Relaxed point defects in Hf4AlC2 (Cmcm)

Each is one defect in a periodic cell, named by the atoms that it adds and removes. Nearby atoms may have rearranged, and its site needn't be the most stable one. Unless it was free, the lattice is the bulk crystal's, which may come from another functional.

O in place of one C atom (Al10C19Hf40O), relaxed in r2SCAN:
70
Lattice="-8.4233 -5.6246 0 16.8465 0 0 0 0 11.7825" pbc="T T T"
Hf -5.059 -5.619 0.006
Hf 5.066 -5.619 0.006
Hf 0.003 -0.005 0.02
O 8.427 -1.588 0.739
C -1.683 -1.523 0.707
C 1.69 -1.523 0.706
C 5.074 -1.518 0.703
C 11.779 -1.517 0.703
Hf -3.371 -2.93 1.246
Hf 0.004 -2.939 1.242
Hf 3.378 -2.93 1.246
Hf 6.723 -2.949 1.249
Hf 10.131 -2.949 1.25
Al -5.043 -4.397 2.948
Al -1.671 -4.396 2.938
Al 1.678 -4.396 2.938
Al 5.051 -4.397 2.947
Al 8.427 -4.393 2.934
Hf 1.69 -0.92 2.942
Hf 5.067 -0.923 2.948
Hf 11.786 -0.923 2.948
Hf 15.163 -0.921 2.942
Hf 8.427 -0.939 2.981
Hf -3.362 -2.934 4.646
Hf 0.004 -2.935 4.646
Hf 3.369 -2.934 4.646
Hf 6.74 -2.939 4.643
Hf 10.113 -2.939 4.643
C -1.68 -1.527 5.188
C 1.687 -1.527 5.188
C 5.056 -1.53 5.186
C 8.427 -1.523 5.172
C 11.798 -1.53 5.186
Hf -5.049 -5.621 5.893
Hf -1.679 -5.623 5.896
Hf 1.686 -5.623 5.896
Hf 5.056 -5.621 5.893
Hf 8.427 -5.619 5.889
C -3.365 -4.093 6.594
C 0.004 -4.094 6.599
C 3.372 -4.094 6.594
C 6.743 -4.094 6.596
C 10.111 -4.094 6.596
Hf -1.68 -2.687 7.136
Hf 1.687 -2.688 7.136
Hf 5.059 -2.685 7.135
Hf 8.427 -2.683 7.134
Hf 11.795 -2.685 7.135
Hf -6.743 -4.69 8.842
Hf -3.364 -4.699 8.834
Hf 0.003 -4.699 8.846
Hf 3.372 -4.699 8.834
Hf 6.75 -4.69 8.842
Al 0.004 -1.228 8.841
Al 3.366 -1.226 8.837
Al 6.748 -1.233 8.846
Al 10.106 -1.233 8.846
Al 13.487 -1.226 8.837
Hf -1.678 -2.675 10.541
Hf 1.685 -2.676 10.54
Hf 5.05 -2.684 10.538
Hf 8.427 -2.709 10.535
Hf 11.804 -2.683 10.538
C -3.369 -4.102 11.082
C 0.004 -4.128 11.094
C 3.375 -4.102 11.082
C 6.752 -4.078 11.087
C 10.101 -4.078 11.086
Hf -1.748 -5.574 11.751
Hf 1.755 -5.575 11.752

B in place of one C atom (Al10BC19Hf40), relaxed in r2SCAN:
70
Lattice="-8.4233 -5.6246 0 16.8465 0 0 0 0 11.7825" pbc="T T T"
C -1.682 -1.526 0.701
C 1.682 -1.526 0.701
C 5.037 -1.525 0.697
B 8.423 -1.499 0.692
C 11.809 -1.525 0.697
Hf -3.365 -2.927 1.247
Hf 0 -2.933 1.245
Hf 3.365 -2.927 1.247
Hf 6.709 -2.95 1.249
Hf 10.138 -2.95 1.249
Al -1.693 -4.387 2.944
Al 1.693 -4.387 2.944
Al 8.423 -4.377 2.946
Hf 1.678 -0.914 2.947
Hf 5.059 -0.923 2.945
Hf 11.787 -0.923 2.945
Hf 15.168 -0.914 2.947
Al -5.046 -4.394 2.952
Al 5.046 -4.394 2.952
Hf 8.423 -0.912 2.999
Hf -3.369 -2.929 4.646
Hf 0 -2.936 4.64
Hf 3.369 -2.929 4.646
Hf 6.736 -2.938 4.655
Hf 10.111 -2.938 4.655
C -1.685 -1.529 5.193
C 1.685 -1.529 5.193
C 5.052 -1.529 5.196
C 8.423 -1.539 5.212
C 11.795 -1.529 5.196
Hf 0 -0.006 5.895
Hf 3.371 -0.002 5.892
Hf 6.736 -0.004 5.892
Hf 10.111 -0.004 5.892
Hf 13.476 -0.002 5.892
C -3.368 -4.097 6.589
C 0 -4.096 6.591
C 3.368 -4.097 6.589
C 6.739 -4.102 6.595
C 10.108 -4.102 6.595
Hf -1.683 -2.695 7.136
Hf 1.683 -2.695 7.136
Hf 5.054 -2.697 7.139
Hf 11.792 -2.697 7.139
Hf 8.423 -2.698 7.15
Hf -6.731 -4.717 8.836
Hf -3.37 -4.702 8.836
Hf 0 -4.701 8.835
Hf 3.37 -4.702 8.836
Hf 6.731 -4.717 8.836
Al 0 -1.234 8.832
Al 3.376 -1.237 8.833
Al 6.735 -1.226 8.83
Al 10.112 -1.226 8.83
Al 13.471 -1.237 8.833
Hf -1.683 -2.684 10.533
Hf 1.683 -2.684 10.533
Hf 5.056 -2.69 10.535
Hf 8.423 -2.723 10.51
Hf 11.791 -2.69 10.535
C -3.373 -4.088 11.077
C 0 -4.082 11.077
C 3.373 -4.088 11.077
C 6.73 -4.11 11.077
C 10.117 -4.11 11.077
Hf -1.72 -5.602 11.766
Hf 1.72 -5.602 11.766
Hf 0 -0.002 11.781
Hf 3.365 0 11.78
Hf 13.481 0 11.78

S in place of one C atom (Al10C19Hf40S), relaxed in r2SCAN:
70
Lattice="-8.4233 -5.6246 0 16.8465 0 0 0 0 11.7825" pbc="T T T"
Hf 0 -0.016 0.016
C -1.684 -1.527 0.706
C 1.684 -1.527 0.706
C 5.052 -1.521 0.698
C 11.794 -1.521 0.698
S 8.423 -1.44 0.73
Hf -3.374 -2.925 1.239
Hf 0 -2.939 1.239
Hf 3.374 -2.925 1.239
Hf 6.637 -3.031 1.256
Hf 10.21 -3.031 1.256
Al -1.704 -4.381 2.941
Al 1.704 -4.381 2.941
Al 8.423 -4.387 2.943
Hf 1.683 -0.919 2.941
Hf 15.163 -0.919 2.941
Al -5.016 -4.416 2.977
Al 5.016 -4.416 2.977
Hf 5.075 -0.937 2.956
Hf 11.772 -0.937 2.956
Hf 8.423 -0.886 3.135
Hf 0 -2.948 4.639
Hf 6.735 -2.951 4.66
Hf 10.111 -2.951 4.66
Hf -3.368 -2.927 4.653
Hf 3.368 -2.927 4.653
C -1.684 -1.529 5.185
C 1.684 -1.529 5.185
C 5.052 -1.533 5.194
C 8.423 -1.541 5.238
C 11.794 -1.533 5.194
Hf 0 -0.009 5.886
Hf 3.374 -0.002 5.894
Hf 6.733 -0.002 5.913
Hf 10.114 -0.002 5.913
Hf 13.472 -0.002 5.894
C -3.369 -4.093 6.593
C 0 -4.088 6.599
C 3.369 -4.093 6.593
C 6.738 -4.109 6.601
C 10.108 -4.109 6.601
Hf -1.683 -2.685 7.131
Hf 1.683 -2.685 7.131
Hf 5.06 -2.694 7.138
Hf 11.787 -2.694 7.138
Hf 8.423 -2.708 7.157
Hf -6.728 -4.73 8.828
Hf -3.372 -4.695 8.824
Hf 0 -4.68 8.835
Hf 3.372 -4.695 8.824
Hf 6.728 -4.73 8.828
Al 0 -1.238 8.827
Al 3.381 -1.238 8.825
Al 6.744 -1.216 8.833
Al 10.103 -1.216 8.833
Al 13.466 -1.238 8.825
Hf 8.423 -2.79 10.452
Hf -1.684 -2.659 10.53
Hf 1.684 -2.659 10.53
Hf 5.055 -2.681 10.521
Hf 11.792 -2.681 10.521
C -3.391 -4.075 11.06
C 0 -4.07 11.065
C 3.391 -4.075 11.06
C 6.735 -4.111 11.071
C 10.111 -4.111 11.071
Hf -1.818 -5.536 11.706
Hf 1.818 -5.536 11.706
Hf 3.359 0 11.776
Hf 13.487 0 11.776

F in place of one C atom (Al10C19FHf40), relaxed in r2SCAN:
70
Lattice="-8.4233 -5.6246 0 16.8465 0 0 0 0 11.7825" pbc="T T T"
Hf -5.069 -5.616 0.004
Hf 5.076 -5.616 0.004
Hf 0.004 -0.011 0.031
C -1.685 -1.524 0.709
C 1.692 -1.524 0.709
C 5.088 -1.505 0.702
C 11.766 -1.505 0.702
F 8.428 -1.566 0.776
Hf -3.382 -2.921 1.242
Hf 0.004 -2.945 1.235
Hf 3.389 -2.921 1.242
Hf 6.668 -3.016 1.261
Hf 10.186 -3.017 1.262
Al -1.678 -4.392 2.929
Al 1.685 -4.392 2.929
Al 8.426 -4.388 2.933
Hf 1.688 -0.918 2.937
Hf 5.085 -0.93 2.948
Hf 11.769 -0.929 2.949
Hf 15.166 -0.918 2.937
Al -5.021 -4.413 2.963
Al 5.029 -4.412 2.962
Hf 8.427 -0.931 3.083
Hf -3.361 -2.93 4.647
Hf 0.003 -2.943 4.64
Hf 3.368 -2.93 4.646
Hf 10.117 -2.95 4.651
Hf 6.737 -2.95 4.651
C -1.68 -1.527 5.186
C 1.687 -1.527 5.186
C 5.055 -1.532 5.187
C 8.427 -1.531 5.197
C 11.799 -1.532 5.187
Hf -5.044 -5.622 5.894
Hf -1.681 -5.624 5.907
Hf 1.688 -5.624 5.907
Hf 5.051 -5.622 5.894
Hf 0.003 0 5.886
C -3.366 -4.091 6.591
C 0.003 -4.087 6.603
C 3.373 -4.091 6.591
C 6.743 -4.101 6.601
C 10.11 -4.101 6.6
Hf -1.68 -2.683 7.132
Hf 1.687 -2.683 7.131
Hf 5.064 -2.686 7.135
Hf 8.427 -2.69 7.149
Hf 11.79 -2.686 7.135
Hf -6.74 -4.705 8.839
Hf -3.365 -4.688 8.827
Hf 0.004 -4.688 8.85
Hf 3.372 -4.688 8.827
Hf 6.747 -4.706 8.839
Al 0.004 -1.232 8.837
Al 3.376 -1.228 8.833
Al 6.746 -1.218 8.841
Al 10.108 -1.219 8.842
Al 13.477 -1.228 8.833
Hf 8.427 -2.77 10.475
Hf -1.676 -2.651 10.538
Hf 1.683 -2.651 10.538
Hf 5.058 -2.674 10.533
Hf 11.796 -2.674 10.534
C -3.383 -4.089 11.071
C 0.004 -4.14 11.1
C 3.391 -4.089 11.071
C 6.751 -4.087 11.082
C 10.102 -4.087 11.082
Hf -1.825 -5.519 11.705
Hf 1.832 -5.519 11.705

P in place of one C atom (Al10C19Hf40P), relaxed in r2SCAN:
70
Lattice="-8.4233 -5.6246 0 16.8465 0 0 0 0 11.7825" pbc="T T T"
Hf 0 -0.016 0.011
C -1.682 -1.527 0.705
C 1.682 -1.527 0.705
C 5.039 -1.523 0.695
C 11.807 -1.523 0.695
P 8.423 -1.432 0.73
Hf -3.369 -2.923 1.239
Hf 0 -2.941 1.238
Hf 3.369 -2.923 1.239
Hf 6.633 -3.026 1.256
Hf 10.213 -3.026 1.256
Al -1.709 -4.379 2.943
Al 1.709 -4.379 2.943
Al 8.423 -4.381 2.946
Hf 1.679 -0.917 2.942
Hf 15.168 -0.917 2.942
Al -5.016 -4.416 2.978
Al 5.016 -4.416 2.978
Hf 5.075 -0.937 2.956
Hf 11.771 -0.937 2.956
Hf 8.423 -0.875 3.146
Hf 0 -2.948 4.638
Hf 6.735 -2.95 4.664
Hf 10.112 -2.95 4.664
Hf -3.369 -2.925 4.653
Hf 3.369 -2.925 4.653
C -1.684 -1.53 5.187
C 1.684 -1.53 5.187
C 5.052 -1.532 5.197
C 11.795 -1.532 5.197
C 8.423 -1.546 5.252
Hf 0 -0.012 5.888
Hf 3.375 -0.002 5.893
Hf 6.73 -0.003 5.915
Hf 10.116 -0.003 5.915
Hf 13.472 -0.002 5.893
C -3.369 -4.093 6.591
C 0 -4.089 6.596
C 3.369 -4.093 6.591
C 6.738 -4.111 6.6
C 10.108 -4.111 6.6
Hf -1.683 -2.686 7.131
Hf 1.683 -2.686 7.131
Hf 5.06 -2.697 7.14
Hf 11.787 -2.697 7.14
Hf 8.423 -2.712 7.162
Hf -6.724 -4.736 8.826
Hf -3.374 -4.694 8.823
Hf 0 -4.679 8.832
Hf 3.374 -4.694 8.823
Hf 6.724 -4.736 8.826
Al 0 -1.238 8.824
Al 3.384 -1.241 8.824
Al 6.742 -1.213 8.83
Al 10.104 -1.213 8.83
Al 13.462 -1.241 8.824
Hf 8.423 -2.794 10.452
Hf -1.685 -2.66 10.527
Hf 1.685 -2.66 10.527
Hf 5.059 -2.681 10.521
Hf 11.788 -2.681 10.521
C -3.393 -4.069 11.058
C 0 -4.054 11.057
C 3.393 -4.069 11.058
C 6.731 -4.119 11.07
C 10.115 -4.119 11.07
Hf -1.82 -5.54 11.708
Hf 1.82 -5.54 11.708
Hf 3.358 -0.002 11.773
Hf 13.488 -0.002 11.773
